Relaxed structures: Pnma AlO2H(100) on Pnma ScAlO3(001)

3 cells of AlO2H(100) on 1 of ScAlO3(001), with [011] along [100]; the film is strained by +4.7% and −3.3% in the plane and −0.2% along its normal. The learned potential PET-MAD placed the film on the substrate, for up to three pairs of terminations. DFT then relaxed up to 6 Å on each side of the interface, with the rest of the substrate held and the rest of the film rigid, and the same atoms of each slab alone.

The interface (40 Al, 24 H, 96 O and 16 Sc atoms), relaxed in r2SCAN+rVV10:
176
Lattice="5.2235 0 0 0 7.1831 0 0 0 51.2" pbc="T T F"
O 0.851 3.776 6.612
O 0.848 7 6.612
O 2.441 1.795 6.915
Sc 0.343 1.795 7.344
Sc 5.11 5.388 7.29
Al 2.489 0.04 7.464
Al 2.489 3.551 7.464
O 2.974 5.387 7.482
O 4.157 0.437 8.355
O 4.158 3.155 8.355
O 1.626 0.362 9.045
O 1.629 3.233 9.047
O 0.247 5.387 9.286
Sc 2.985 1.796 9.751
Al 5.206 0.008 9.874
Al 5.206 3.584 9.874
Sc 2.223 5.386 10.056
O 4.99 1.796 10.48
O 3.639 4.054 10.843
O 3.639 6.722 10.842
O 1.016 4.051 11.419
O 1.015 6.725 11.419
O 2.387 1.796 11.769
Sc 4.859 5.387 12.251
Al 2.612 0 12.355
Al 2.612 3.592 12.355
Sc 0.365 1.796 12.458
O 2.837 5.387 12.94
O 4.206 0.435 13.296
O 4.206 3.157 13.296
O 1.594 0.435 13.876
O 1.594 3.157 13.876
O 0.225 5.387 14.232
Sc 2.977 1.796 14.713
Al 0 0 14.817
Al 0 3.592 14.817
Sc 2.247 5.387 14.921
O 4.999 1.796 15.402
O 3.63 4.026 15.758
O 3.63 6.748 15.758
O 1.018 4.026 16.339
O 1.018 6.748 16.339
O 2.387 1.796 16.695
Sc 4.859 5.387 17.176
Al 2.612 0 17.28
Al 2.612 3.592 17.28
Sc 0.365 1.796 17.384
O 2.837 5.387 17.865
O 4.206 0.435 18.221
O 4.206 3.157 18.221
O 1.594 0.435 18.802
O 1.594 3.157 18.802
O 0.225 5.387 19.158
Sc 2.977 1.796 19.639
Al 0 0 19.743
Al 0 3.592 19.743
Sc 2.247 5.387 19.847
O 4.999 1.796 20.328
O 3.626 4.027 20.675
O 3.628 6.768 20.706
O 1.003 4.026 21.27
O 0.999 6.741 21.255
O 2.379 1.812 21.593
Sc 4.859 5.387 22.104
Al 2.589 0.018 22.215
Al 2.597 3.57 22.173
Sc 0.321 1.762 22.33
O 2.826 5.381 22.732
O 4.175 3.107 23.167
O 4.119 0.406 23.343
O 1.498 0.579 23.583
O 1.584 3.202 23.783
O 0.198 5.354 24.061
Sc 2.962 1.804 24.589
Al 5.152 3.582 24.702
Sc 2.27 5.144 24.657
Al 0.16 7.14 24.785
O 5.061 1.756 25.421
O 3.577 3.961 25.572
O 1.626 6.625 25.738
O 4.207 6.483 26.335
O 0.731 3.984 26.401
O 2.384 1.692 26.557
H 1.451 4.524 26.903
H 3.12 2.235 27.016
H 4.859 6.951 26.959
Al 0.617 2.211 27.27
Al 4.128 4.623 27.259
Al 2.342 7.053 27.317
O 2.445 5.232 27.829
O 0.647 0.483 27.905
O 4.184 2.858 27.886
O 5.043 5.25 28.744
O 3.28 0.444 28.796
O 1.543 2.852 28.789
Al 3.245 2.24 29.347
Al 1.509 4.627 29.326
Al 4.977 7.026 29.35
H 0.523 2.177 29.819
H 4.016 4.567 29.819
H 2.267 6.963 29.827
O 4.979 1.648 30.197
O 3.245 4.046 30.185
O 1.501 6.422 30.183
O 2.713 1.836 31.153
O 0.972 4.23 31.153
O 4.454 6.625 31.153
H 1.932 1.328 31.525
H 0.191 3.722 31.525
H 3.673 6.117 31.525
Al 4.447 1.251 31.997
Al 2.706 3.645 31.997
Al 0.965 6.04 31.997
O 0.923 0.642 32.548
O 4.405 3.036 32.548
O 2.664 5.431 32.548
O 3.537 0.636 33.478
O 1.796 3.031 33.478
O 0.055 5.425 33.478
Al 1.837 1.246 34.03
Al 0.096 3.64 34.03
Al 3.578 6.035 34.03
H 4.545 1.319 34.509
H 2.804 3.713 34.509
H 1.063 6.108 34.509
O 0.105 1.826 34.879
O 3.587 4.22 34.879
O 1.846 6.615 34.879
O 2.366 1.639 35.837
O 0.625 4.033 35.837
O 4.108 6.427 35.837
H 3.146 2.148 36.204
H 1.405 4.542 36.204
H 4.888 6.937 36.204
Al 0.626 2.216 36.686
Al 4.109 4.61 36.686
Al 2.368 7.005 36.686
O 0.661 0.426 37.216
O 4.143 2.821 37.216
O 2.402 5.215 37.216
O 3.274 0.429 38.171
O 1.533 2.823 38.171
O 5.015 5.218 38.171
Al 3.238 2.216 38.702
Al 1.496 4.611 38.702
Al 4.979 7.005 38.702
H 0.532 2.147 39.177
H 4.014 4.541 39.177
H 2.273 6.935 39.177
O 4.976 1.64 39.549
O 3.235 4.034 39.549
O 1.494 6.429 39.549
O 2.707 1.832 40.512
O 0.966 4.226 40.512
O 4.448 6.62 40.512
H 1.933 1.296 40.848
H 0.192 3.691 40.848
H 3.675 6.085 40.848
Al 4.442 1.235 41.378
Al 2.701 3.629 41.378
Al 0.96 6.024 41.378
O 0.921 0.63 41.881
O 4.403 3.025 41.881
O 2.662 5.419 41.881
O 3.563 0.652 42.863
O 1.822 3.046 42.863
O 0.081 5.44 42.863
Al 1.816 1.229 43.309
Al 0.075 3.623 43.309
Al 3.557 6.018 43.309
O 0.385 2.034 44.361
O 3.867 4.429 44.361
O 2.126 6.823 44.361
H 4.844 1.496 44.592
H 3.102 3.891 44.592
H 1.361 6.285 44.592

The strained slab of Pnma AlO2H(100) alone (24 Al, 24 H and 48 O atoms), relaxed in r2SCAN+rVV10:
96
Lattice="5.2235 0 0 0 7.1831 0 0 0 32" pbc="T T F"
H 4.507 6.728 6.676
H 1.099 4.359 6.797
O 3.791 6.208 7.05
O 2.138 1.481 7.109
H 2.934 2.036 7.117
O 0.341 3.836 7.077
Al 0.659 2.245 8.116
Al 4.13 4.646 8.116
Al 2.384 7.04 8.117
O 0.642 0.434 8.562
O 4.124 2.826 8.563
O 2.394 5.23 8.585
O 3.286 0.454 9.547
O 5.029 5.24 9.546
O 1.544 2.846 9.552
Al 4.985 7.028 10.044
Al 3.247 2.242 10.054
Al 1.504 4.635 10.05
H 0.529 2.184 10.589
H 4.012 4.578 10.595
H 2.28 6.967 10.596
O 4.979 1.645 10.916
O 3.239 4.037 10.921
O 1.498 6.435 10.918
O 2.71 1.836 11.88
O 0.969 4.231 11.88
O 4.451 6.625 11.88
H 1.929 1.328 12.252
H 0.188 3.723 12.252
H 3.67 6.117 12.252
Al 4.444 1.251 12.724
Al 2.703 3.646 12.724
Al 0.962 6.04 12.724
O 0.92 0.642 13.275
O 4.402 3.037 13.275
O 2.661 5.431 13.275
O 3.534 0.637 14.205
O 1.793 3.031 14.205
O 0.051 5.426 14.205
Al 1.834 1.246 14.757
Al 0.093 3.641 14.757
Al 3.575 6.035 14.757
H 4.542 1.319 15.236
H 2.801 3.714 15.236
H 1.06 6.108 15.236
O 0.102 1.826 15.606
O 3.584 4.221 15.606
O 1.843 6.615 15.606
O 2.363 1.639 16.564
O 0.622 4.033 16.564
O 4.105 6.428 16.564
H 3.143 2.148 16.931
H 1.402 4.543 16.931
H 4.884 6.937 16.931
Al 0.623 2.216 17.413
Al 4.106 4.611 17.413
Al 2.365 7.005 17.413
O 0.658 0.427 17.943
O 4.14 2.821 17.943
O 2.399 5.216 17.943
O 3.271 0.429 18.898
O 1.53 2.824 18.898
O 5.012 5.218 18.898
Al 3.235 2.217 19.429
Al 1.493 4.611 19.429
Al 4.976 7.005 19.429
H 0.529 2.147 19.904
H 4.011 4.541 19.904
H 2.27 6.936 19.904
O 4.973 1.64 20.276
O 3.232 4.035 20.276
O 1.491 6.429 20.276
O 2.704 1.832 21.239
O 0.963 4.226 21.239
O 4.445 6.621 21.239
H 1.93 1.297 21.575
H 0.189 3.691 21.575
H 3.671 6.085 21.575
Al 4.439 1.235 22.105
Al 2.698 3.63 22.105
Al 0.957 6.024 22.105
O 0.918 0.631 22.608
O 4.4 3.025 22.608
O 2.659 5.419 22.608
O 3.56 0.652 23.59
O 1.819 3.046 23.59
O 0.078 5.441 23.59
Al 1.813 1.23 24.036
Al 0.072 3.624 24.036
Al 3.554 6.018 24.036
O 0.382 2.035 25.088
O 3.864 4.429 25.088
O 2.123 6.823 25.088
H 4.84 1.497 25.319
H 3.099 3.891 25.319
H 1.358 6.285 25.319
